Relaxed structures: amorphous Al72Sc28 oxide

A learned potential made each cell by melting and quenching, and DFT then relaxed it at 0 K.

A cell of the glass, with its volume free (Al28O60Sc12), relaxed in r2SCAN+rVV10:
100
Lattice="10.3663 0 0 0 10.3663 0 0 0 10.3663" pbc="T T T"
O 0.311 0.016 0.139
O 9.582 2.886 0.098
Al 6.953 9.17 0.083
O 1.743 7.416 0.313
O 5.681 0.24 0.437
O 6.473 3.151 0.476
O 10.107 5.953 0.875
Al 3.114 6.518 0.937
Al 10.324 4.183 1.096
Al 4.296 9.392 1.08
O 8.029 10.345 1.083
O 6.194 6.039 1.557
Al 9.687 10.013 1.56
O 3.313 2.868 1.715
O 9.705 8.302 1.739
O 4.015 7.729 1.806
Sc 8.394 6.715 1.906
O 6.086 8.874 1.879
Al 0.697 7.06 2.026
O 8.387 4.586 2.101
Al 6.625 0.203 2.166
Sc 6.366 4.039 2.257
O 2.186 5.827 2.253
O 0.622 3.49 2.615
O 3.661 10.171 2.552
Al 3.743 1.518 2.74
Al 5.641 7.327 2.735
O 5.573 1.642 2.827
O 10.134 0.64 2.949
Sc 2.572 4.164 3.189
O 1.29 8.169 3.314
O 10.021 6.299 3.413
O 4.637 4.507 3.467
O 7.237 7.223 3.54
Al 0.517 2.05 3.699
O 7.408 0.255 3.785
Sc 3.09 8.505 3.879
O 2.413 1.94 4
O 7.232 3.38 4.104
Sc 9.067 4.608 4.052
O 4.636 7.165 4.247
Al 6.652 1.752 4.274
Sc 9.236 10.292 4.743
O 9.774 2.895 4.802
Al 0.339 7.338 4.764
Al 4.294 5.543 4.856
O 2.614 5.013 5.188
O 9.297 8.4 5.174
O 3.496 10.002 5.171
Al 2.287 0.843 5.474
O 0.564 0.874 5.497
O 7.842 5.475 5.521
Sc 7.421 7.552 5.504
O 5.731 2 5.72
O 1.843 7.782 5.66
O 10.335 5.781 5.915
Sc 6.703 3.85 6.064
O 8.32 0.991 6.216
Sc 4.987 0.279 6.315
O 5.22 5.131 6.268
O 6.141 8.909 6.45
Al 9.744 2.336 6.53
Al 1.464 5.096 6.566
O 0.891 3.401 6.912
O 3.046 1.378 6.958
Al 8.929 5.517 7.054
O 8.45 3.656 7.167
Al 2.277 7.844 7.334
O 8.132 7.104 7.393
O 4.012 7.415 7.53
Al 2.243 2.699 7.724
Al 8.124 0.673 7.958
O 1.688 6.239 7.967
Al 5.282 8.531 7.976
O 3.214 4.056 8.072
Sc 4.46 5.516 8.094
O 9.729 1.406 8.163
O 2.011 9.382 8.176
O 4.708 10.152 8.188
O 7.048 1.864 8.671
O 9.449 5.312 8.777
Al 8.664 7.869 8.845
O 7.835 9.51 8.829
Al 3.193 0.463 8.883
O 6.42 5.216 8.904
O 10.353 7.912 9.133
O 1.817 1.872 9.229
Sc 8.001 3.74 9.295
O 4.185 1.975 9.442
Al 0.566 6.111 9.53
Al 0.15 1.591 9.702
O 5.547 8.073 9.674
Al 1.338 8.998 9.825
Al 5.82 1.788 9.924
Sc 3.139 3.571 10.207
O 4.162 5.607 10.223
Al 6.1 6.398 10.197
O 1.394 4.52 10.266
O 7.745 7.422 10.346
O 2.983 9.797 10.354
